Relaxed point defects in RbRhTe2 (R-3m)

Each is one defect in a periodic cell, named by the atoms that it adds and removes. Nearby atoms may have rearranged, and its site needn't be the most stable one. Unless it was free, the lattice is the bulk crystal's, which may come from another functional.

One Te vacancy (Rb12Rh12Te23, charge +2), relaxed in r2SCAN+rVV10:
47
Lattice="-8.2195 2.3728 -7.91 -2.0549 -8.3047 -7.91 -10.2743 1.1864 7.91" pbc="T T T"
Rb -10.277 -5.931 -15.787
Te -12.305 -4.761 -13.077
Rh -10.27 -3.49 -11.924
Te -6.198 -5.938 -10.616
Te -8.241 -2.396 -10.613
Rb -12.282 -4.745 -7.953
Rb -8.263 -4.77 -7.921
Rb -4.124 -4.79 -7.9
Rb -16.45 -4.73 -7.929
Rb -10.255 -1.165 -7.883
Rb -6.211 -1.175 -7.902
Te -6.167 -3.558 -5.253
Te -14.369 -3.546 -5.251
Te -8.22 -7.121 -5.221
Te -18.518 -3.571 -5.198
Te -10.279 -3.557 -5.219
Te -16.419 0.009 -5.247
Te -12.344 -0.007 -5.171
Te -8.224 0.031 -5.17
Rh -14.38 -5.935 -3.976
Rh -6.158 -5.926 -3.951
Rh -16.443 -2.373 -3.972
Rh -8.213 -2.366 -3.952
Rh -4.062 -2.346 -4
Rh -10.334 1.153 -3.991
Rh -6.107 1.156 -4.014
Rh -10.28 -5.935 -3.949
Rh -12.352 -2.366 -3.938
Rh -14.388 1.167 -3.937
Te -12.342 -4.756 -2.674
Te -8.224 -4.746 -2.684
Te -4.084 -4.741 -2.716
Te -10.266 -1.163 -2.683
Te -6.149 -1.165 -2.717
Te -2.039 -1.176 -2.68
Te -12.304 2.371 -2.682
Te -14.417 -1.203 -2.647
Rb -10.267 -3.572 -0.02
Rb -6.149 -3.55 -0.041
Rb -12.363 -0.019 -0.012
Rb -8.198 0.036 -0.038
Rb -4.082 0.007 0.027
Te -12.31 -2.365 2.714
Te -14.372 1.2 2.716
Te -10.268 1.191 2.665
Rh -10.275 -1.179 3.934
Te -8.236 -0.004 5.236

One Te vacancy (Rb12Rh12Te23, charge -2), relaxed in r2SCAN+rVV10:
47
Lattice="-8.2195 2.3728 -7.91 -2.0549 -8.3047 -7.91 -10.2743 1.1864 7.91" pbc="T T T"
Te -12.25 -4.812 -13.03
Rh -10.302 -3.483 -11.853
Te -6.162 -5.936 -10.565
Te -8.226 -2.362 -10.567
Rb -12.253 -4.762 -8.045
Rb -8.29 -4.786 -8.027
Rb -10.237 -1.157 -7.869
Rb -4.074 -4.788 -7.844
Rb -16.52 -4.7 -7.847
Rb -6.185 -1.132 -7.842
Te -8.224 -7.112 -5.273
Te -14.384 -3.568 -5.263
Te -10.273 -3.56 -5.267
Te -6.168 -3.556 -5.298
Te -12.338 -0.007 -5.24
Te -18.6 -3.624 -5.131
Te -8.243 0.101 -5.126
Rh -14.394 -5.927 -3.961
Rh -10.268 -5.925 -3.966
Rh -6.162 -5.921 -3.969
Rh -16.453 -2.376 -3.967
Rh -12.339 -2.372 -3.967
Rh -8.216 -2.371 -3.97
Rh -4.098 -2.368 -3.994
Rh -14.383 1.181 -3.969
Rh -10.336 1.148 -3.889
Rh -6.117 1.117 -3.943
Te -12.331 -4.742 -2.668
Te -8.204 -4.731 -2.661
Te -4.104 -4.714 -2.695
Te -14.41 -1.198 -2.676
Te -6.133 -1.202 -2.687
Te -2.071 -1.193 -2.683
Te -10.266 -1.247 -2.632
Te -12.374 2.419 -2.639
Rb -12.3 0.031 -0.116
Rb -8.201 0.049 -0.11
Rb -6.158 -3.562 -0.01
Rb -10.284 -3.65 0.066
Rb -4.061 0.022 0.051
Te -8.224 -2.367 2.648
Te -12.309 -2.287 2.598
Te -14.303 1.166 2.608
Te -10.255 1.204 2.644
Rh -10.279 -1.195 3.944
Te -8.222 -0.005 5.236
Rb -10.274 1.188 7.888

One Te vacancy (Rb12Rh12Te23, charge +1, atomic moments summing to 0.6 μB), relaxed in r2SCAN+rVV10:
47
Lattice="-8.2195 2.3728 -7.91 -2.0549 -8.3047 -7.91 -10.2743 1.1864 7.91" pbc="T T T"
Te -12.288 -4.769 -13.083
Rh -10.273 -3.513 -11.89
Te -6.191 -5.929 -10.591
Te -8.229 -2.392 -10.589
Rb -12.275 -4.75 -7.967
Rb -8.274 -4.776 -7.941
Rb -4.113 -4.787 -7.89
Rb -16.467 -4.72 -7.911
Rb -10.251 -1.164 -7.884
Rb -6.202 -1.167 -7.893
Te -6.171 -3.562 -5.268
Te -8.219 -7.117 -5.232
Te -18.534 -3.582 -5.196
Te -14.373 -3.552 -5.245
Te -10.273 -3.555 -5.232
Te -16.429 0.009 -5.245
Te -12.325 0.004 -5.203
Te -8.224 0.05 -5.177
Rh -14.392 -5.935 -3.972
Rh -10.282 -5.934 -3.953
Rh -6.156 -5.926 -3.96
Rh -16.445 -2.373 -3.971
Rh -12.336 -2.359 -3.953
Rh -8.21 -2.364 -3.962
Rh -4.073 -2.353 -4.016
Rh -14.376 1.176 -3.953
Rh -10.303 1.171 -3.952
Rh -6.128 1.163 -3.982
Te -12.343 -4.746 -2.679
Te -8.22 -4.743 -2.691
Te -4.093 -4.735 -2.701
Te -14.404 -1.197 -2.665
Te -10.262 -1.177 -2.659
Te -6.147 -1.176 -2.701
Te -2.059 -1.186 -2.686
Te -12.315 2.38 -2.659
Rb -8.198 0.048 -0.056
Rb -10.265 -3.594 0
Rb -6.155 -3.552 -0.021
Rb -12.36 -0.018 -0.005
Rb -4.079 0.009 0.025
Rb -0.003 0 0.001
Te -12.312 -2.385 2.693
Te -14.386 1.207 2.695
Te -10.275 1.187 2.657
Rh -10.283 -1.189 3.937
Te -8.228 -0.009 5.228

One Te vacancy (Rb12Rh12Te23, charge -1, atomic moments summing to 0.8 μB), relaxed in r2SCAN+rVV10:
47
Lattice="-8.2195 2.3728 -7.91 -2.0549 -8.3047 -7.91 -10.2743 1.1864 7.91" pbc="T T T"
Te -12.26 -4.794 -13.043
Rh -10.286 -3.501 -11.842
Te -6.154 -5.931 -10.571
Te -8.212 -2.358 -10.57
Rb -12.258 -4.759 -8.022
Rb -8.292 -4.787 -8.013
Rb -4.09 -4.783 -7.863
Rb -16.503 -4.709 -7.866
Rb -10.242 -1.153 -7.874
Rb -6.19 -1.149 -7.863
Te -8.223 -7.116 -5.262
Te -14.376 -3.564 -5.26
Te -10.273 -3.56 -5.258
Te -6.177 -3.564 -5.28
Te -12.343 -0.007 -5.243
Te -18.581 -3.613 -5.143
Te -8.235 0.089 -5.131
Rh -14.384 -5.928 -3.971
Rh -10.273 -5.931 -3.962
Rh -6.17 -5.927 -3.964
Rh -16.446 -2.374 -3.974
Rh -12.334 -2.368 -3.964
Rh -8.218 -2.373 -3.963
Rh -4.099 -2.365 -4
Rh -14.382 1.182 -3.964
Rh -6.125 1.14 -3.932
Rh -10.323 1.163 -3.902
Te -12.33 -4.74 -2.671
Te -8.221 -4.742 -2.677
Te -4.111 -4.72 -2.688
Te -14.406 -1.198 -2.677
Te -6.141 -1.202 -2.68
Te -2.069 -1.191 -2.696
Te -10.268 -1.22 -2.641
Te -12.361 2.401 -2.639
Rb -12.313 0.01 -0.071
Rb -8.195 0.055 -0.101
Rb -10.276 -3.633 0.045
Rb -6.166 -3.563 -0.007
Rb -4.066 0.013 0.036
Te -12.31 -2.321 2.622
Te -14.332 1.181 2.625
Te -10.254 1.202 2.637
Te -8.22 -2.361 2.651
Rh -10.275 -1.183 3.938
Te -8.217 -0.004 5.237
Rb -10.279 1.186 7.884

One Rb vacancy (Rb11Rh12Te24, charge -1), relaxed in r2SCAN+rVV10:
47
Lattice="-8.2195 2.3728 -7.91 -2.0549 -8.3047 -7.91 -10.2743 1.1864 7.91" pbc="T T T"
Te -12.277 -4.774 -13.111
Rh -10.27 -3.556 -11.824
Te -6.143 -5.933 -10.589
Te -8.201 -2.356 -10.591
Te -10.274 -5.932 -10.535
Rb -16.601 -4.744 -7.911
Rb -12.341 -4.713 -7.919
Rb -8.189 -4.731 -7.92
Rb -10.186 -1.041 -7.925
Te -8.17 -7.133 -5.281
Te -14.394 -3.551 -5.272
Te -10.262 -3.517 -5.273
Te -6.13 -3.541 -5.263
Te -16.435 -0.017 -5.27
Te -18.542 -3.589 -5.217
Te -12.32 0.004 -5.222
Te -8.22 0.06 -5.206
Rh -14.377 -5.93 -4.01
Rh -10.254 -5.93 -4.032
Rh -6.14 -5.934 -3.965
Rh -16.456 -2.388 -3.977
Rh -12.335 -2.393 -3.959
Rh -4.079 -2.36 -3.953
Rh -8.205 -2.348 -3.966
Rh -14.402 1.191 -3.962
Rh -10.28 1.181 -3.895
Rh -6.162 1.184 -3.914
Te -12.315 -4.805 -2.723
Te -8.22 -4.745 -2.704
Te -4.107 -4.728 -2.656
Te -14.411 -1.201 -2.662
Te -6.141 -1.196 -2.654
Te -1.999 -1.155 -2.708
Te -10.278 -1.229 -2.649
Te -12.366 2.387 -2.65
Rb -14.306 -3.686 -0.009
Rb -10.351 -3.701 -0.002
Rb -6.158 -3.558 -0.007
Rb -12.349 -0.014 -0.007
Rb -8.196 -0.031 -0.007
Rb -3.939 -0.001 -0.013
Rb -16.503 0.127 -0.009
Te -10.264 1.19 2.606
Te -12.33 -2.385 2.661
Te -14.396 1.187 2.663
Rh -10.268 -1.182 3.901
Te -8.262 0.03 5.19

One Rh vacancy (Rb12Rh11Te24, charge -3), relaxed in r2SCAN+rVV10:
47
Lattice="-8.2195 2.3728 -7.91 -2.0549 -8.3047 -7.91 -10.2743 1.1864 7.91" pbc="T T T"
Te -12.304 -4.763 -13.165
Rh -10.265 -3.574 -11.868
Te -10.277 -5.939 -10.551
Te -6.188 -5.92 -10.567
Te -12.314 -2.39 -10.569
Te -8.215 -2.406 -10.568
Rb -16.443 -4.745 -7.973
Rb -10.238 -1.08 -7.989
Rb -12.323 -4.758 -7.855
Rb -8.266 -4.78 -7.839
Rb -4.224 -4.727 -7.837
Rb -6.198 -1.3 -7.838
Rb -14.288 -1.133 -7.829
Te -8.096 -7.193 -5.353
Te -18.493 -3.565 -5.279
Te -10.273 -3.422 -5.349
Te -8.219 0.027 -5.258
Te -14.38 -3.562 -5.242
Te -6.184 -3.578 -5.199
Te -16.434 -0.005 -5.241
Te -12.301 0.008 -5.243
Rh -14.418 -5.924 -3.96
Rh -6.132 -5.946 -3.953
Rh -16.447 -2.384 -3.976
Rh -12.339 -2.354 -3.955
Rh -4.11 -2.379 -3.957
Rh -8.208 -2.341 -3.958
Rh -14.366 1.16 -3.959
Rh -6.168 1.193 -3.957
Rh -10.269 1.186 -3.944
Te -14.413 -1.207 -2.677
Te -10.27 -1.191 -2.674
Te -6.165 -1.173 -2.66
Te -2.033 -1.18 -2.721
Te -12.326 2.37 -2.672
Te -12.446 -4.68 -2.565
Te -8.101 -4.678 -2.566
Te -16.435 2.226 -2.568
Rb -12.279 -7.093 -0.081
Rb -10.269 -3.571 -0.062
Rb -12.423 -0.062 -0.086
Rb -3.993 -0.027 -0.077
Rb -8.223 0 0.053
Te -10.392 1.115 2.563
Te -12.327 -2.395 2.653
Te -14.396 1.191 2.654
Rh -10.28 -1.226 3.948

One Rh vacancy (Rb12Rh11Te24, charge -2, atomic moments summing to 0.7 μB), loosely relaxed in r2SCAN+rVV10:
47
Lattice="-8.2195 2.3728 -7.91 -2.0549 -8.3047 -7.91 -10.2743 1.1864 7.91" pbc="T T T"
Te -12.322 -4.758 -13.15
Rh -10.274 -3.564 -11.866
Te -10.262 -5.932 -10.556
Te -6.172 -5.925 -10.587
Te -8.211 -2.391 -10.585
Rb -10.241 -1.092 -7.994
Rb -12.328 -4.753 -7.882
Rb -16.436 -4.747 -7.945
Rb -8.266 -4.778 -7.849
Rb -4.215 -4.729 -7.835
Rb -6.198 -1.289 -7.832
Rb -14.265 -1.119 -7.819
Te -8.118 -7.211 -5.337
Te -18.504 -3.571 -5.271
Te -10.292 -3.431 -5.336
Te -14.375 -3.556 -5.249
Te -6.196 -3.583 -5.195
Te -16.427 -0.003 -5.249
Te -12.287 0.013 -5.23
Te -8.225 0.01 -5.245
Rh -14.373 -5.923 -3.981
Rh -16.45 -2.384 -3.988
Rh -12.344 -2.35 -3.954
Rh -4.105 -2.377 -3.957
Rh -14.364 1.149 -3.96
Rh -6.161 1.178 -3.96
Rh -6.177 -5.948 -3.934
Rh -8.23 -2.372 -3.936
Rh -10.26 1.191 -3.932
Te -4.109 -4.759 -2.667
Te -14.423 -1.215 -2.686
Te -10.281 -1.19 -2.668
Te -6.164 -1.184 -2.667
Te -2.016 -1.17 -2.719
Te -12.333 2.36 -2.669
Te -12.431 -4.666 -2.575
Te -16.416 2.232 -2.579
Te -8.102 -4.673 -2.544
Rb -12.277 -7.095 -0.067
Rb -12.445 -0.072 -0.098
Rb -4.003 -0.024 -0.08
Rb -10.27 -3.559 -0.031
Rb -8.22 -0.009 0.024
Te -10.392 1.111 2.536
Te -12.326 -2.388 2.66
Te -14.383 1.189 2.66
Rh -10.261 -1.194 3.926

One interstitial Te atom (Rb12Rh12Te25, charge -2), loosely relaxed in r2SCAN+rVV10:
49
Lattice="-8.2195 2.3728 -7.91 -2.0549 -8.3047 -7.91 -10.2743 1.1864 7.91" pbc="T T T"
Te -12.334 -4.796 -13.082
Rh -10.335 -3.623 -11.706
Te -6.25 -5.974 -10.571
Te -12.392 -2.376 -10.508
Te -8.287 -2.399 -10.543
Te -10.45 -6.073 -10.356
Rb -8.238 -4.731 -7.986
Rb -4.306 -5.091 -7.876
Rb -14.516 -1.243 -7.868
Rb -10.261 -1.171 -7.887
Rb -6.303 -1.178 -7.914
Rb -16.458 -4.979 -7.845
Rb -12.312 -4.388 -7.753
Te -8.241 -7.018 -5.287
Te -12.373 -0.036 -5.343
Te -18.64 -3.63 -5.212
Te -14.506 -3.603 -5.241
Te -10.213 -3.606 -5.242
Te -6.141 -3.535 -5.228
Te -16.557 -0.076 -5.229
Te -8.259 0.004 -5.203
Rh -12.377 -2.421 -4.076
Rh -14.448 1.181 -4.111
Rh -6.214 -5.917 -3.967
Rh -16.535 -2.422 -3.982
Rh -8.227 -2.397 -3.954
Rh -10.354 1.138 -3.95
Rh -14.439 -5.949 -3.889
Rh -10.294 -5.945 -3.898
Rh -4.142 -2.379 -3.837
Rh -6.246 1.155 -3.841
Te -10.316 -1.298 -2.755
Te -14.42 -1.183 -2.828
Te -12.466 2.403 -2.788
Te -12.37 -4.717 -2.669
Te -16.408 2.329 -2.667
Te -8.254 -4.752 -2.606
Te -6.211 -1.221 -2.594
Te -2.082 -1.184 -2.578
Rb -10.909 0.901 -0.41
Rb -4.128 -0.014 0.03
Rb -10.547 -3.434 0.058
Te -13.353 -0.889 0.113
Rb -7.982 -0.18 0.168
Te -12.384 -2.409 2.82
Te -14.461 1.16 2.783
Te -10.281 1.189 2.791
Rh -10.32 -1.202 4.047
Rb -10.236 1.183 7.862

One interstitial Te atom (Rb12Rh12Te25, charge -1, atomic moments summing to 0.8 μB), loosely relaxed in r2SCAN+rVV10:
49
Lattice="-8.2195 2.3728 -7.91 -2.0549 -8.3047 -7.91 -10.2743 1.1864 7.91" pbc="T T T"
Te -12.32 -4.825 -13.053
Rh -10.337 -3.598 -11.74
Te -6.296 -5.965 -10.627
Te -8.266 -2.366 -10.537
Te -10.386 -6.031 -10.422
Rb -4.53 -5.46 -7.89
Rb -8.219 -4.683 -7.94
Rb -10.262 -1.174 -7.909
Rb -16.49 -4.792 -7.841
Rb -12.298 -4.459 -7.816
Te -8.245 -7.021 -5.298
Te -6.132 -3.507 -5.25
Te -12.341 -0.02 -5.288
Te -18.613 -3.58 -5.198
Te -14.462 -3.576 -5.233
Te -10.245 -3.58 -5.244
Te -16.525 -0.015 -5.205
Te -8.276 -0.008 -5.237
Rh -14.417 1.215 -4.063
Rh -6.198 -5.888 -3.996
Rh -16.516 -2.39 -3.962
Rh -12.352 -2.399 -4.026
Rh -8.227 -2.388 -3.974
Rh -14.437 -5.918 -3.899
Rh -10.278 -5.905 -3.897
Rh -10.332 1.144 -3.909
Rh -6.247 1.158 -3.926
Rh -4.142 -2.342 -3.849
Te -14.38 -1.17 -2.791
Te -12.446 2.461 -2.778
Te -10.289 -1.286 -2.71
Te -16.381 2.384 -2.65
Te -12.364 -4.709 -2.648
Te -8.222 -4.723 -2.635
Te -4.183 -4.726 -2.617
Te -6.242 -1.196 -2.634
Te -2.084 -1.142 -2.574
Rb -11.275 0.825 -0.292
Rb -4.213 -0.1 0.016
Rb -16.422 0.01 -0.006
Rb -18.434 3.54 -0.026
Rb -6.273 -3.568 0.06
Rb -10.427 -3.53 0.065
Te -13.324 -1.487 0.09
Rb -8.128 -0.114 0.119
Te -14.43 1.18 2.73
Te -12.375 -2.336 2.841
Te -10.259 1.229 2.815
Rh -10.294 -1.15 4.065

One interstitial Rb atom (Rb13Rh12Te24, charge +1), relaxed in r2SCAN+rVV10:
49
Lattice="-8.2195 2.3728 -7.91 -2.0549 -8.3047 -7.91 -10.2743 1.1864 7.91" pbc="T T T"
Te -12.332 -4.822 -13.089
Rh -10.301 -3.597 -11.814
Te -6.225 -5.925 -10.583
Te -8.242 -2.429 -10.582
Te -10.323 -5.961 -10.505
Rb -4.161 -5.307 -7.994
Rb -6.668 -0.949 -7.995
Rb -16.465 -4.72 -7.878
Rb -8.216 -4.745 -7.895
Rb -12.314 -4.643 -7.879
Rb -14.427 -1.212 -7.861
Rb -10.359 -1.21 -7.909
Te -8.219 -7.096 -5.263
Te -10.253 -3.571 -5.263
Te -6.146 -3.55 -5.267
Te -18.546 -3.588 -5.208
Te -14.393 -3.589 -5.229
Te -16.47 0.008 -5.227
Te -12.323 0.001 -5.239
Te -8.287 0.039 -5.183
Rh -6.173 -5.921 -3.992
Rh -16.469 -2.39 -3.988
Rh -12.324 -2.388 -3.999
Rh -8.213 -2.383 -3.995
Rh -14.391 1.196 -4
Rh -14.379 -5.913 -3.882
Rh -10.246 -5.916 -3.948
Rh -4.098 -2.371 -3.927
Rh -10.319 1.16 -3.87
Rh -6.21 1.181 -3.907
Te -14.402 -1.197 -2.76
Te -12.284 -4.722 -2.68
Te -8.201 -4.733 -2.684
Te -4.153 -4.75 -2.668
Te -10.246 -1.284 -2.704
Te -6.185 -1.222 -2.672
Te -12.399 2.444 -2.701
Te -2.053 -1.185 -2.608
Rb -11.62 0.407 -0.221
Rb -12.289 -7.096 -0.016
Rb -10.265 -3.593 0.032
Rb -4.168 -0.064 0.002
Rb -8.123 -0.041 0.032
Rb -14.186 -1.076 0.537
Te -12.269 -2.415 2.764
Te -10.252 1.197 2.764
Te -14.388 1.255 2.766
Rh -10.258 -1.193 4.031
Te -8.176 0.025 5.228

One interstitial Rh atom (Rb12Rh13Te24, charge +3, atomic moments summing to 1.5 μB), loosely relaxed in r2SCAN+rVV10:
49
Lattice="-8.2195 2.3728 -7.91 -2.0549 -8.3047 -7.91 -10.2743 1.1864 7.91" pbc="T T T"
Te -12.314 -4.721 -13.139
Rh -10.277 -3.569 -11.794
Te -10.295 -5.941 -10.595
Te -6.17 -5.895 -10.572
Te -8.208 -2.381 -10.584
Rb -16.443 -4.71 -7.956
Rb -12.364 -4.672 -7.975
Rb -8.247 -4.751 -7.908
Rb -20.512 -4.717 -7.898
Rb -4.162 -4.727 -7.932
Rb -14.37 -1.19 -7.88
Rb -10.252 -1.229 -7.857
Rb -6.183 -1.249 -7.95
Te -6.183 -3.573 -5.258
Te -8.273 -7.097 -5.215
Te -18.511 -3.573 -5.203
Te -14.401 -3.554 -5.229
Te -10.283 -3.6 -5.216
Te -16.421 -0.018 -5.223
Te -12.308 0.014 -5.249
Te -8.182 0.011 -5.229
Rh -6.187 -5.915 -3.976
Rh -16.448 -2.376 -3.955
Rh -12.331 -2.366 -3.98
Rh -8.21 -2.39 -3.981
Rh -4.151 -2.395 -4.023
Rh -14.374 1.188 -3.979
Rh -10.254 1.199 -3.964
Rh -14.402 -5.852 -3.917
Rh -10.3 -5.926 -3.854
Rh -6.167 1.197 -3.864
Te -12.367 -4.689 -2.654
Te -8.214 -4.736 -2.691
Te -4.143 -4.728 -2.695
Te -14.398 -1.192 -2.727
Te -10.248 -1.203 -2.74
Te -6.158 -1.23 -2.693
Te -16.416 2.323 -2.656
Te -12.327 2.408 -2.731
Te -2.053 -1.177 -2.596
Rb -12.309 0.007 -0.325
Rb -8.147 -0.089 -0.095
Rb -10.237 -3.577 -0.044
Rb -4.141 0.042 0.052
Te -10.092 1.218 2.507
Te -12.334 -2.497 2.593
Te -14.509 1.218 2.589
Rh -12.292 0.033 2.767
Rh -10.205 -1.227 3.946

One interstitial Rh atom (Rb12Rh13Te24, charge +1, atomic moments summing to 1.7 μB), relaxed in r2SCAN+rVV10:
49
Lattice="-8.2195 2.3728 -7.91 -2.0549 -8.3047 -7.91 -10.2743 1.1864 7.91" pbc="T T T"
Te -12.302 -4.738 -13.147
Rh -10.289 -3.6 -11.777
Te -10.317 -5.956 -10.552
Te -6.18 -5.916 -10.556
Te -8.215 -2.395 -10.553
Rb -16.439 -4.688 -7.95
Rb -8.241 -4.759 -7.9
Rb -12.372 -4.696 -7.935
Rb -14.361 -1.174 -7.866
Rb -10.264 -1.209 -7.887
Te -6.154 -3.556 -5.289
Te -8.241 -7.105 -5.232
Te -18.529 -3.582 -5.2
Te -14.4 -3.553 -5.243
Te -10.275 -3.585 -5.232
Te -16.443 -0.013 -5.24
Te -12.315 0.005 -5.25
Te -8.2 0.021 -5.239
Rh -6.159 -5.913 -3.996
Rh -16.461 -2.384 -3.964
Rh -12.334 -2.376 -3.975
Rh -8.199 -2.377 -4
Rh -4.13 -2.388 -3.958
Rh -14.385 1.185 -3.977
Rh -10.272 1.188 -3.957
Rh -14.397 -5.884 -3.931
Rh -10.242 -5.914 -3.877
Rh -6.207 1.191 -3.865
Te -8.17 -4.716 -2.697
Te -4.141 -4.743 -2.669
Te -14.418 -1.204 -2.728
Te -10.236 -1.218 -2.732
Te -6.176 -1.218 -2.669
Te -12.336 2.422 -2.729
Te -12.331 -4.717 -2.648
Te -2.066 -1.19 -2.638
Te -16.415 2.354 -2.65
Rb -12.319 0.004 -0.388
Rb -12.317 -7.109 -0.028
Rb -10.224 -3.587 -0.039
Rb -14.404 -3.541 -0.023
Rb -8.199 -0.064 -0.024
Rb -16.43 -0.027 -0.024
Rb -4.125 0.021 0.022
Te -12.297 -2.499 2.62
Rh -12.316 0.008 2.583
Te -14.476 1.281 2.62
Te -10.141 1.265 2.596
Rh -10.245 -1.223 3.981

One interstitial Rh atom (Rb12Rh13Te24, charge +4, atomic moments summing to 0.7 μB), relaxed in r2SCAN+rVV10:
49
Lattice="-8.2195 2.3728 -7.91 -2.0549 -8.3047 -7.91 -10.2743 1.1864 7.91" pbc="T T T"
Te -12.312 -4.703 -13.131
Rh -10.296 -3.56 -11.757
Te -10.283 -5.936 -10.631
Te -6.168 -5.912 -10.572
Te -8.204 -2.385 -10.567
Rb -16.44 -4.707 -7.969
Rb -12.363 -4.65 -7.98
Rb -4.161 -4.722 -7.952
Rb -6.17 -1.244 -7.953
Rb -8.236 -4.752 -7.901
Rb -20.515 -4.723 -7.893
Rb -14.383 -1.185 -7.866
Rb -10.254 -1.23 -7.844
Te -6.17 -3.564 -5.258
Te -8.268 -7.102 -5.222
Te -18.52 -3.578 -5.181
Te -10.28 -3.605 -5.218
Te -14.406 -3.536 -5.21
Te -16.432 -0.026 -5.205
Te -12.3 0.016 -5.245
Te -8.175 -0.004 -5.225
Rh -14.411 -5.855 -3.972
Rh -6.187 -5.907 -3.981
Rh -12.328 -2.362 -3.987
Rh -8.204 -2.399 -3.981
Rh -4.136 -2.394 -4.006
Rh -14.37 1.184 -3.987
Rh -10.239 1.206 -3.967
Rh -10.304 -5.949 -3.87
Rh -16.451 -2.378 -3.937
Rh -6.176 1.162 -3.844
Te -10.238 -1.201 -2.751
Te -12.369 -4.704 -2.674
Te -8.219 -4.742 -2.702
Te -4.162 -4.723 -2.687
Te -14.388 -1.187 -2.729
Te -6.162 -1.247 -2.684
Te -16.423 2.316 -2.674
Te -12.321 2.414 -2.748
Te -2.068 -1.191 -2.579
Rb -12.299 0.017 -0.325
Rb -10.242 -3.579 -0.061
Rb -8.151 -0.083 -0.075
Rb -4.138 0.043 0.066
Te -10.121 1.263 2.505
Te -12.338 -2.479 2.574
Te -14.483 1.23 2.576
Rh -12.284 0.03 2.795
Rh -10.228 -1.248 3.941

One interstitial Rh atom (Rb12Rh13Te24, charge +2, atomic moments summing to 0.8 μB), loosely relaxed in r2SCAN+rVV10:
49
Lattice="-8.2195 2.3728 -7.91 -2.0549 -8.3047 -7.91 -10.2743 1.1864 7.91" pbc="T T T"
Te -12.304 -4.729 -13.145
Rh -10.28 -3.582 -11.785
Te -10.309 -5.95 -10.583
Te -6.176 -5.904 -10.559
Te -8.214 -2.386 -10.565
Rb -16.437 -4.711 -7.951
Rb -12.375 -4.674 -7.958
Rb -8.252 -4.76 -7.898
Rb -4.14 -4.722 -7.93
Rb -14.373 -1.186 -7.874
Rb -10.262 -1.213 -7.863
Te -6.165 -3.563 -5.288
Te -8.267 -7.105 -5.219
Te -18.519 -3.572 -5.197
Te -14.41 -3.558 -5.235
Te -10.286 -3.596 -5.221
Te -16.44 -0.021 -5.23
Te -12.322 0.004 -5.249
Te -8.187 0.019 -5.234
Rh -6.169 -5.909 -3.995
Rh -16.457 -2.38 -3.952
Rh -12.339 -2.378 -3.972
Rh -8.198 -2.385 -3.997
Rh -4.114 -2.375 -4.002
Rh -14.39 1.182 -3.971
Rh -10.267 1.191 -3.963
Rh -14.41 -5.881 -3.915
Rh -10.274 -5.917 -3.852
Rh -6.184 1.204 -3.863
Te -8.185 -4.726 -2.7
Te -4.142 -4.73 -2.679
Te -14.408 -1.2 -2.719
Te -10.238 -1.216 -2.744
Te -6.165 -1.223 -2.68
Te -12.334 2.42 -2.737
Te -12.353 -4.705 -2.643
Te -2.055 -1.18 -2.614
Te -16.416 2.341 -2.642
Rb -12.299 0.01 -0.364
Rb -8.168 -0.091 -0.07
Rb -12.308 -7.101 -0.01
Rb -10.236 -3.575 -0.043
Rb -16.437 -0.048 -0.032
Rb -4.132 0.028 0.047
Te -10.102 1.238 2.518
Te -12.319 -2.483 2.621
Rh -12.291 0.029 2.646
Te -14.487 1.232 2.618
Rh -10.236 -1.222 3.968

Te in place of one Rb atom (Rb11Rh12Te25, charge -1), loosely relaxed in r2SCAN+rVV10:
48
Lattice="-8.2195 2.3728 -7.91 -2.0549 -8.3047 -7.91 -10.2743 1.1864 7.91" pbc="T T T"
Te -12.275 -4.781 -12.995
Rh -10.272 -3.556 -11.761
Te -6.112 -5.935 -10.578
Te -8.191 -2.325 -10.577
Te -10.279 -5.935 -10.459
Rb -3.984 -4.969 -7.912
Rb -16.753 -4.751 -7.896
Rb -12.368 -4.674 -7.911
Rb -8.174 -4.721 -7.935
Rb -10.118 -0.916 -7.926
Te -8.138 -7.14 -5.304
Te -6.159 -3.557 -5.284
Te -14.42 -3.524 -5.287
Te -10.25 -3.478 -5.301
Te -16.427 -0.045 -5.28
Te -12.275 0.03 -5.233
Te -18.546 -3.592 -5.112
Te -8.223 0.056 -5.084
Rh -14.387 -5.926 -4.067
Rh -10.266 -5.929 -4.099
Rh -12.337 -2.362 -3.995
Rh -4.107 -2.374 -3.984
Rh -14.376 1.18 -3.992
Rh -6.172 -5.925 -3.923
Rh -16.44 -2.376 -3.932
Rh -8.214 -2.381 -3.917
Rh -10.284 1.177 -3.816
Rh -6.164 1.18 -3.848
Te -12.326 -4.803 -2.833
Te -2.005 -1.154 -2.802
Te -8.275 -4.777 -2.684
Te -4.123 -4.703 -2.632
Te -10.301 -1.27 -2.609
Te -14.393 -1.188 -2.629
Te -6.126 -1.224 -2.628
Te -12.408 2.394 -2.612
Rb -10.431 -3.829 0.009
Rb -6.163 -3.56 -0.002
Rb -8.181 -0.071 -0.004
Rb -12.374 -0.025 0.021
Rb -3.798 0.006 -0.019
Te -0.001 0.001 -0.001
Rb -16.568 0.224 -0.003
Te -10.273 1.19 2.542
Te -12.353 -2.42 2.662
Te -14.439 1.187 2.665
Rh -10.276 -1.186 3.848
Te -8.271 0.032 5.083
